Relaxed structures from a DFT study of interstitial C at the 1/2⟨111⟩ 71° mixed dislocation in Mo (Im-3m)

They can include metastable forms and reference structures, such as a clean host or a free molecule. Learned potentials proposed many of the starting structures, and made any amorphous part.

The defect in the dipole's cell (CMo609), relaxed in PBEsol with the first 417 atoms held:
610
Lattice="37.2058 0 -0.4518 1.2365 31.0146 0.4354 0 0 8.1315" pbc="T T T"
Mo 36.503 13.11 -0.17
Mo 28.993 4.07 -0.117
Mo 36.82 4.25 -0.085
Mo 21.181 4.267 -0.144
Mo 25.13 6.333 -0.12
Mo 32.86 6.316 -0.112
Mo 17.371 6.608 -0.111
Mo 28.992 8.49 -0.117
Mo 36.648 8.634 -0.127
Mo 21.357 8.67 -0.1
Mo 32.789 10.741 -0.128
Mo 25.204 10.775 -0.101
Mo 21.506 13.174 -0.055
Mo 13.905 9.036 0.001
Mo 17.725 11.089 -0.047
Mo 14.124 13.567 0.037
Mo 17.855 15.637 0.018
Mo 10.41 11.468 0.111
Mo 10.399 15.875 0.106
Mo 6.924 9.01 0.228
Mo 6.688 13.537 0.182
Mo 2.95 15.581 0.2
Mo 22.271 30.952 0.219
Mo 3.434 6.584 0.337
Mo 3.089 11.046 0.273
Mo 3.693 2.279 0.429
Mo 7.634 4.643 0.438
Mo 38.205 30.953 0.424
Mo 7.77 0.3 0.521
Mo 15.705 0.194 0.643
Mo 11.747 2.535 0.604
Mo 19.779 2.158 0.719
Mo 15.888 4.507 0.737
Mo 11.963 6.821 0.708
Mo 35.569 2.031 0.842
Mo 31.592 4.093 0.797
Mo 23.794 4.17 0.767
Mo 27.705 6.286 0.785
Mo 35.445 6.386 0.794
Mo 19.969 6.503 0.786
Mo 31.546 8.502 0.784
Mo 23.896 8.584 0.795
Mo 16.336 8.886 0.841
Mo 27.727 10.72 0.792
Mo 35.31 10.815 0.764
Mo 20.198 10.967 0.831
Mo 23.987 13.062 0.827
Mo 16.582 13.432 0.902
Mo 20.321 15.509 0.894
Mo 5.072 28.987 0.946
Mo 9.275 9.206 1.041
Mo 12.848 11.391 0.952
Mo 9.16 13.642 1.036
Mo 12.898 15.846 0.98
Mo 16.654 17.957 0.961
Mo 9.136 18.08 1.014
Mo 5.331 20.204 1.024
Mo 12.914 20.298 0.997
Mo 16.745 22.435 0.993
Mo 9.094 22.517 1.004
Mo 5.196 24.632 0.994
Mo 12.935 24.733 1.003
Mo 16.847 26.849 1.021
Mo 9.049 26.926 0.991
Mo 12.955 29.146 1.013
Mo 5.542 11.198 1.137
Mo 5.418 15.718 1.07
Mo 20.862 28.861 1.069
Mo 6.079 6.699 1.244
Mo 1.978 8.735 1.219
Mo 1.771 13.242 1.159
Mo 2.253 4.361 1.279
Mo 2.436 0.066 1.365
Mo 6.379 2.417 1.367
Mo 10.411 0.344 1.469
Mo 10.405 4.759 1.465
Mo 18.37 0.067 1.57
Mo 22.428 2.039 1.639
Mo 14.434 2.425 1.569
Mo 26.396 4.1 1.68
Mo 34.199 4.157 1.712
Mo 18.549 4.379 1.656
Mo 30.28 6.28 1.691
Mo 22.553 6.41 1.687
Mo 14.726 6.717 1.691
Mo 26.442 8.519 1.693
Mo 34.1 8.553 1.686
Mo 18.83 8.77 1.719
Mo 30.258 10.707 1.687
Mo 22.694 10.862 1.719
Mo 26.483 12.975 1.71
Mo 34.012 13.005 1.66
Mo 15.277 11.234 1.798
Mo 19.039 13.299 1.776
Mo 19.135 17.845 1.843
Mo 11.562 9.219 1.891
Mo 11.65 13.653 1.893
Mo 7.902 15.827 1.942
Mo 15.384 15.757 1.855
Mo 11.649 18.09 1.903
Mo 15.437 20.244 1.889
Mo 7.852 20.278 1.916
Mo 19.283 22.349 1.888
Mo 3.993 22.384 1.915
Mo 11.648 22.529 1.905
Mo 7.78 24.703 1.9
Mo 15.511 24.686 1.909
Mo 3.821 26.769 1.873
Mo 19.46 26.752 1.932
Mo 11.648 26.949 1.905
Mo 7.714 29.086 1.871
Mo 15.577 29.082 1.937
Mo 7.973 11.368 1.982
Mo 4.231 13.387 2.03
Mo 4.138 17.908 1.959
Mo 0.83 6.478 2.149
Mo 4.482 8.855 2.097
Mo 0.609 10.919 2.105
Mo 1.02 2.149 2.216
Mo 4.919 4.491 2.198
Mo 8.834 6.815 2.218
Mo 5.109 0.192 2.293
Mo 9.07 2.532 2.331
Mo 13.05 0.301 2.416
Mo 17.114 2.289 2.507
Mo 13.177 4.653 2.495
Mo 36.503 13.11 2.54
Mo 28.993 4.07 2.593
Mo 36.82 4.25 2.625
Mo 21.181 4.267 2.567
Mo 25.13 6.333 2.59
Mo 32.86 6.316 2.599
Mo 17.371 6.608 2.6
Mo 28.992 8.49 2.594
Mo 36.648 8.634 2.584
Mo 21.357 8.67 2.61
Mo 32.789 10.741 2.583
Mo 25.204 10.775 2.61
Mo 13.905 9.036 2.712
Mo 17.725 11.089 2.663
Mo 21.506 13.174 2.656
Mo 14.124 13.567 2.748
Mo 17.855 15.637 2.729
Mo 2.414 28.87 2.735
Mo 10.41 11.467 2.822
Mo 10.399 15.875 2.816
Mo 6.629 18.014 2.839
Mo 14.158 18.044 2.789
Mo 17.947 20.157 2.78
Mo 10.383 20.311 2.812
Mo 6.541 22.465 2.813
Mo 14.199 22.5 2.805
Mo 18.088 24.609 2.811
Mo 10.36 24.739 2.807
Mo 6.441 26.862 2.786
Mo 14.244 26.919 2.819
Mo 10.339 29.147 2.796
Mo 6.924 9.01 2.939
Mo 6.688 13.537 2.893
Mo 2.95 15.581 2.911
Mo 18.212 28.98 2.86
Mo 22.271 30.952 2.93
Mo 3.434 6.584 3.047
Mo 3.089 11.046 2.983
Mo 3.693 2.279 3.139
Mo 7.634 4.643 3.148
Mo 38.205 30.953 3.135
Mo 7.77 0.3 3.232
Mo 11.747 2.535 3.315
Mo 15.705 0.194 3.353
Mo 19.779 2.158 3.43
Mo 15.888 4.507 3.448
Mo 11.963 6.821 3.419
Mo 31.592 4.093 3.508
Mo 23.794 4.17 3.477
Mo 27.705 6.286 3.495
Mo 35.445 6.386 3.505
Mo 19.969 6.503 3.497
Mo 31.546 8.502 3.495
Mo 23.896 8.584 3.505
Mo 27.727 10.72 3.502
Mo 35.31 10.815 3.475
Mo 20.198 10.967 3.542
Mo 23.987 13.062 3.537
Mo 35.569 2.031 3.553
Mo 16.336 8.886 3.552
Mo 16.582 13.432 3.612
Mo 20.321 15.509 3.605
Mo 12.848 11.391 3.662
Mo 9.16 13.642 3.746
Mo 12.898 15.846 3.691
Mo 16.654 17.957 3.672
Mo 9.136 18.08 3.725
Mo 5.331 20.204 3.735
Mo 12.914 20.298 3.707
Mo 16.745 22.435 3.704
Mo 9.094 22.517 3.714
Mo 5.196 24.632 3.704
Mo 12.935 24.733 3.714
Mo 16.847 26.849 3.732
Mo 9.049 26.926 3.701
Mo 5.072 28.987 3.657
Mo 12.955 29.146 3.724
Mo 9.274 9.205 3.752
Mo 5.542 11.198 3.848
Mo 5.418 15.718 3.78
Mo 20.862 28.861 3.78
Mo 1.978 8.735 3.929
Mo 1.771 13.242 3.869
Mo 2.253 4.361 3.99
Mo 6.079 6.699 3.954
Mo 2.436 0.066 4.075
Mo 6.379 2.417 4.078
Mo 10.411 0.344 4.179
Mo 10.405 4.759 4.176
Mo 18.37 0.067 4.28
Mo 22.428 2.039 4.349
Mo 14.434 2.425 4.279
Mo 26.396 4.1 4.39
Mo 34.199 4.157 4.423
Mo 18.549 4.379 4.367
Mo 30.28 6.28 4.402
Mo 22.553 6.41 4.398
Mo 14.726 6.717 4.402
Mo 26.442 8.519 4.404
Mo 34.1 8.553 4.396
Mo 18.83 8.77 4.429
Mo 30.258 10.707 4.397
Mo 22.694 10.862 4.429
Mo 26.483 12.975 4.42
Mo 34.012 13.005 4.37
Mo 15.277 11.234 4.509
Mo 19.039 13.299 4.487
Mo 11.562 9.219 4.602
Mo 11.65 13.653 4.603
Mo 15.384 15.757 4.565
Mo 19.135 17.845 4.553
Mo 11.649 18.09 4.613
Mo 15.437 20.244 4.6
Mo 7.852 20.278 4.627
Mo 19.283 22.349 4.599
Mo 3.993 22.384 4.626
Mo 11.648 22.529 4.616
Mo 7.78 24.703 4.61
Mo 15.511 24.686 4.619
Mo 3.821 26.769 4.584
Mo 19.46 26.752 4.642
Mo 11.648 26.949 4.616
Mo 7.714 29.086 4.581
Mo 15.577 29.082 4.647
Mo 7.973 11.368 4.693
Mo 4.231 13.387 4.741
Mo 7.902 15.827 4.653
Mo 4.138 17.908 4.669
Mo 4.482 8.855 4.808
Mo 0.609 10.919 4.816
Mo 1.02 2.149 4.926
Mo 4.919 4.491 4.909
Mo 0.83 6.478 4.86
Mo 8.834 6.815 4.928
Mo 5.109 0.192 5.004
Mo 9.07 2.532 5.041
Mo 13.05 0.301 5.126
Mo 17.114 2.289 5.218
Mo 13.177 4.653 5.205
Mo 28.993 4.07 5.304
Mo 36.82 4.25 5.336
Mo 21.181 4.267 5.277
Mo 25.13 6.333 5.301
Mo 32.86 6.316 5.309
Mo 17.371 6.608 5.31
Mo 28.992 8.49 5.304
Mo 36.648 8.634 5.294
Mo 21.357 8.67 5.321
Mo 32.788 10.741 5.293
Mo 25.204 10.775 5.32
Mo 36.503 13.11 5.251
Mo 13.905 9.036 5.422
Mo 17.725 11.089 5.374
Mo 21.506 13.174 5.366
Mo 17.855 15.637 5.439
Mo 2.414 28.87 5.445
Mo 10.41 11.467 5.532
Mo 14.124 13.567 5.459
Mo 10.399 15.875 5.527
Mo 14.158 18.044 5.5
Mo 17.947 20.157 5.49
Mo 10.383 20.311 5.522
Mo 6.541 22.465 5.524
Mo 14.199 22.5 5.516
Mo 18.088 24.609 5.522
Mo 10.36 24.739 5.518
Mo 6.441 26.862 5.497
Mo 14.244 26.919 5.529
Mo 10.339 29.147 5.507
Mo 6.924 9.01 5.649
Mo 6.688 13.537 5.603
Mo 2.95 15.581 5.621
Mo 6.629 18.014 5.55
Mo 18.212 28.98 5.57
Mo 22.271 30.952 5.64
Mo 3.089 11.046 5.694
Mo 3.693 2.279 5.85
Mo 3.434 6.584 5.758
Mo 38.205 30.953 5.845
Mo 7.77 0.3 5.942
Mo 7.634 4.642 5.859
Mo 11.747 2.535 6.025
Mo 15.705 0.194 6.064
Mo 19.779 2.158 6.14
Mo 11.963 6.821 6.129
Mo 31.592 4.093 6.218
Mo 23.794 4.17 6.188
Mo 15.888 4.507 6.158
Mo 27.705 6.286 6.206
Mo 35.445 6.386 6.215
Mo 19.969 6.503 6.207
Mo 31.546 8.502 6.205
Mo 23.896 8.584 6.216
Mo 27.727 10.72 6.213
Mo 35.31 10.815 6.185
Mo 23.987 13.062 6.248
Mo 35.569 2.031 6.263
Mo 16.336 8.886 6.262
Mo 20.198 10.967 6.252
Mo 16.582 13.432 6.323
Mo 20.321 15.509 6.315
Mo 12.848 11.39 6.373
Mo 12.898 15.846 6.401
Mo 16.654 17.957 6.382
Mo 9.136 18.08 6.435
Mo 5.331 20.204 6.445
Mo 12.914 20.298 6.418
Mo 16.745 22.435 6.415
Mo 9.094 22.517 6.425
Mo 5.196 24.632 6.415
Mo 12.935 24.733 6.424
Mo 16.847 26.849 6.442
Mo 9.049 26.926 6.412
Mo 5.072 28.987 6.367
Mo 12.955 29.146 6.434
Mo 9.274 9.206 6.463
Mo 9.16 13.642 6.457
Mo 5.418 15.718 6.491
Mo 20.862 28.861 6.49
Mo 1.978 8.735 6.64
Mo 5.542 11.198 6.558
Mo 1.771 13.242 6.58
Mo 2.253 4.361 6.7
Mo 6.079 6.699 6.665
Mo 2.436 0.066 6.786
Mo 6.379 2.417 6.789
Mo 10.411 0.344 6.89
Mo 10.405 4.758 6.887
Mo 18.37 0.067 6.991
Mo 14.434 2.425 6.99
Mo 22.428 2.039 7.06
Mo 26.396 4.1 7.101
Mo 34.199 4.157 7.134
Mo 18.549 4.379 7.078
Mo 30.28 6.28 7.113
Mo 22.553 6.41 7.109
Mo 14.726 6.717 7.113
Mo 26.442 8.519 7.115
Mo 34.1 8.553 7.107
Mo 18.83 8.77 7.14
Mo 30.258 10.707 7.108
Mo 22.694 10.862 7.14
Mo 26.483 12.975 7.131
Mo 34.012 13.005 7.081
Mo 15.277 11.234 7.22
Mo 19.039 13.299 7.198
Mo 11.562 9.219 7.313
Mo 11.65 13.653 7.314
Mo 15.384 15.757 7.276
Mo 19.135 17.845 7.264
Mo 11.649 18.09 7.324
Mo 15.437 20.244 7.311
Mo 7.852 20.278 7.338
Mo 19.283 22.349 7.31
Mo 3.993 22.384 7.337
Mo 11.648 22.529 7.327
Mo 7.78 24.703 7.321
Mo 15.511 24.686 7.33
Mo 3.821 26.769 7.295
Mo 11.648 26.949 7.327
Mo 7.714 29.086 7.292
Mo 7.973 11.368 7.404
Mo 7.902 15.827 7.364
Mo 4.138 17.908 7.38
Mo 19.46 26.752 7.353
Mo 15.577 29.082 7.358
Mo 4.482 8.855 7.519
Mo 0.609 10.919 7.527
Mo 4.231 13.387 7.452
Mo 1.02 2.149 7.637
Mo 4.919 4.491 7.62
Mo 0.83 6.478 7.571
Mo 8.834 6.815 7.639
Mo 5.109 0.192 7.715
Mo 13.05 0.301 7.837
Mo 9.07 2.532 7.752
Mo 17.114 2.289 7.929
Mo 13.177 4.653 7.916
Mo 14.158 18.044 8.211
Mo 17.947 20.157 8.201
Mo 10.383 20.311 8.233
Mo 6.541 22.465 8.235
Mo 14.199 22.5 8.227
Mo 18.088 24.609 8.233
Mo 10.36 24.739 8.229
Mo 6.441 26.862 8.208
Mo 14.244 26.919 8.24
Mo 2.414 28.87 8.156
Mo 10.339 29.147 8.218
Mo 6.629 18.014 8.261
Mo 18.212 28.98 8.281
Mo 32.739 15.199 -0.153
Mo 25.062 1.933 -0.147
Mo 32.929 1.941 -0.079
Mo 28.993 12.925 -0.115
Mo 25.252 15.249 -0.07
Mo 21.594 17.713 0.009
Mo 21.799 22.248 0.066
Mo 25.948 24.277 0.104
Mo 22.103 26.636 0.132
Mo 26.225 28.574 0.229
Mo 30.307 26.359 0.327
Mo 30.232 30.683 0.327
Mo 34.291 28.634 0.428
Mo 34.615 24.34 0.551
Mo 35.219 15.308 0.718
Mo 31.476 17.386 0.75
Mo 35.078 19.841 0.651
Mo 27.682 1.875 0.777
Mo 31.507 12.94 0.775
Mo 27.743 15.159 0.806
Mo 27.737 19.549 0.838
Mo 31.312 21.828 0.784
Mo 24.045 17.567 0.882
Mo 24.277 22.116 0.933
Mo 20.434 20.05 0.955
Mo 1.454 22.281 1.022
Mo 20.676 24.518 0.999
Mo 1.194 26.658 0.962
Mo 1.658 17.779 1.082
Mo 29.203 24.178 1.148
Mo 24.781 26.493 1.052
Mo 24.938 30.816 1.148
Mo 28.909 28.487 1.203
Mo 32.88 30.739 1.274
Mo 33.061 26.421 1.369
Mo 36.963 28.749 1.363
Mo 37.54 19.976 1.515
Mo 37.224 24.436 1.453
Mo 37.688 15.441 1.588
Mo 33.942 17.502 1.606
Mo 33.698 22.038 1.559
Mo 30.3 1.88 1.705
Mo 30.244 15.142 1.681
Mo 26.503 17.422 1.745
Mo 30.196 19.541 1.676
Mo 22.78 15.373 1.767
Mo 22.896 19.918 1.829
Mo 26.682 21.94 1.752
Mo 23.28 24.407 1.899
Mo 27.511 26.329 2.02
Mo 23.538 28.719 1.994
Mo 27.591 30.712 2.09
Mo 31.599 28.515 2.179
Mo 35.543 30.839 2.21
Mo 31.913 24.224 2.338
Mo 35.751 26.547 2.308
Mo 36.149 22.169 2.405
Mo 36.4 17.641 2.469
Mo 32.644 19.679 2.515
Mo 25.063 1.933 2.562
Mo 32.93 1.941 2.632
Mo 28.994 12.924 2.596
Mo 25.251 15.248 2.641
Mo 32.739 15.201 2.557
Mo 28.989 17.347 2.608
Mo 29 21.781 2.593
Mo 21.594 17.713 2.72
Mo 25.332 19.763 2.695
Mo 2.823 20.099 2.847
Mo 21.8 22.249 2.775
Mo 25.957 24.286 2.804
Mo 2.609 24.538 2.801
Mo 22.1 26.638 2.841
Mo 26.221 28.581 2.934
Mo 30.233 30.684 3.039
Mo 30.295 26.294 3.066
Mo 34.285 28.631 3.14
Mo 34.603 24.336 3.264
Mo 35.218 15.309 3.428
Mo 35.08 19.839 3.363
Mo 27.683 1.875 3.489
Mo 31.507 12.94 3.485
Mo 27.742 15.161 3.516
Mo 31.476 17.386 3.461
Mo 27.762 19.59 3.538
Mo 31.311 21.857 3.469
Mo 24.045 17.568 3.59
Mo 24.278 22.119 3.645
Mo 20.434 20.05 3.666
Mo 1.455 22.281 3.733
Mo 20.674 24.518 3.711
Mo 1.194 26.659 3.673
Mo 1.658 17.779 3.793
Mo 28.717 24.204 3.83
Mo 24.778 26.493 3.763
Mo 28.91 28.482 3.906
Mo 24.939 30.815 3.86
Mo 32.88 30.741 3.982
Mo 33.06 26.424 4.075
Mo 36.965 28.75 4.073
Mo 37.541 19.976 4.226
Mo 37.22 24.438 4.163
Mo 37.688 15.441 4.299
Mo 33.943 17.5 4.317
Mo 33.676 22.034 4.269
Mo 30.302 1.88 4.416
Mo 30.244 15.139 4.392
Mo 30.211 19.56 4.381
Mo 22.78 15.373 4.478
Mo 26.503 17.427 4.45
Mo 22.895 19.919 4.537
Mo 26.682 21.948 4.469
Mo 23.28 24.41 4.605
Mo 27.491 26.362 4.729
Mo 23.538 28.719 4.704
Mo 27.591 30.714 4.799
Mo 31.592 28.518 4.887
Mo 35.543 30.841 4.92
Mo 31.902 24.264 4.984
Mo 35.75 26.548 5.015
Mo 36.144 22.171 5.115
Mo 36.399 17.642 5.18
Mo 32.641 19.686 5.225
Mo 25.063 1.933 5.274
Mo 32.929 1.942 5.343
Mo 28.993 12.925 5.306
Mo 32.738 15.202 5.267
Mo 28.987 17.352 5.31
Mo 28.994 21.738 5.264
Mo 25.251 15.247 5.35
Mo 21.593 17.713 5.43
Mo 25.332 19.753 5.397
Mo 21.796 22.25 5.487
Mo 25.928 24.29 5.522
Mo 2.61 24.537 5.512
Mo 2.822 20.099 5.557
Mo 22.101 26.635 5.552
Mo 26.227 28.571 5.652
Mo 30.233 30.684 5.749
Mo 30.285 26.287 5.752
Mo 34.293 28.636 5.848
Mo 34.598 24.334 5.97
Mo 35.218 15.309 6.139
Mo 35.08 19.839 6.07
Mo 27.683 1.873 6.199
Mo 31.507 12.94 6.196
Mo 27.742 15.161 6.225
Mo 31.476 17.38 6.169
Mo 27.755 19.576 6.239
Mo 31.274 21.901 6.189
Mo 24.044 17.567 6.301
Mo 24.266 22.114 6.349
Mo 20.434 20.05 6.377
Mo 1.454 22.281 6.443
Mo 20.672 24.517 6.421
Mo 1.194 26.659 6.383
Mo 1.659 17.779 6.503
Mo 28.688 24.152 6.489
Mo 24.779 26.494 6.48
Mo 28.903 28.489 6.612
Mo 24.94 30.814 6.57
Mo 32.88 30.739 6.693
Mo 33.067 26.45 6.765
Mo 36.963 28.75 6.783
Mo 37.539 19.977 6.936
Mo 37.221 24.437 6.873
Mo 37.688 15.442 7.009
Mo 33.942 17.5 7.028
Mo 33.677 22.035 6.983
Mo 30.301 1.88 7.126
Mo 30.244 15.142 7.102
Mo 30.208 19.542 7.09
Mo 22.78 15.374 7.188
Mo 26.501 17.417 7.159
Mo 22.893 19.916 7.25
Mo 26.649 21.927 7.16
Mo 23.282 24.409 7.321
Mo 23.537 28.72 7.414
Mo 27.529 26.308 7.476
Mo 27.592 30.711 7.511
C 30.216 23.211 7.629
Mo 31.599 28.521 7.597
Mo 35.543 30.841 7.631
Mo 35.75 26.545 7.726
Mo 36.15 22.171 7.821
Mo 31.967 24.254 7.751
Mo 36.399 17.641 7.89
Mo 32.639 19.685 7.932
Mo 28.984 17.345 8.021
Mo 28.936 21.657 8.018
Mo 25.325 19.747 8.108
Mo 2.61 24.538 8.222
Mo 2.822 20.099 8.268
